Relaxed point defects in GaTe2Y3 (C2/m)

Each is one defect in a periodic cell, named by the atoms that it adds and removes. Nearby atoms may have rearranged, and its site needn't be the most stable one. Unless it was free, the lattice is the bulk crystal's, which may come from another functional.

One Te vacancy (Ga8Te15Y24), relaxed in r2SCAN+rVV10:
47
Lattice="-6.182 6.4251 7.1037 -6.182 -6.4251 7.1037 27.2003 0 -14.2082" pbc="T T T"
Y 19.753 -2.191 -8.71
Y 19.753 2.191 -8.71
Ga 17.334 -2.142 -7.111
Te 13.6 0 -7.104
Ga 17.334 2.142 -7.111
Y 18.502 0 -5.55
Y 18.617 -4.164 -5.475
Y 14.91 -2.249 -5.477
Y 10.996 0 -5.49
Y 14.91 2.249 -5.477
Y 18.617 4.164 -5.475
Te 16.07 -4.379 -3.554
Te 16.123 0 -3.579
Te 16.07 4.379 -3.554
Te 12.389 -2.079 -3.531
Te 8.651 0 -3.544
Te 12.389 2.079 -3.531
Y 9.829 -2.259 -1.63
Y 6.307 0 -1.586
Y 13.761 0 -1.605
Y 9.829 2.259 -1.63
Ga 7.418 -2.167 0
Te 3.694 0 0.009
Te 11.142 0 -0.01
Ga 7.418 2.167 0
Y 5.007 -2.259 1.63
Y 1.076 0 1.605
Y 8.529 0 1.585
Y 5.007 2.259 1.63
Te 2.447 -2.079 3.53
Te 6.185 0 3.543
Te 2.447 2.079 3.53
Te -1.233 -4.379 3.554
Te -1.287 0 3.578
Te -1.233 4.379 3.554
Y -3.781 -4.164 5.475
Y -0.073 -2.249 5.476
Y -3.666 0 5.549
Y 3.841 0 5.489
Y -0.073 2.249 5.476
Y -3.781 4.164 5.475
Ga -6.182 -4.239 7.104
Ga -2.498 -2.142 7.11
Ga -2.498 2.142 7.11
Ga -6.182 4.239 7.104
Y -4.916 -2.191 8.709
Y -4.916 2.191 8.709
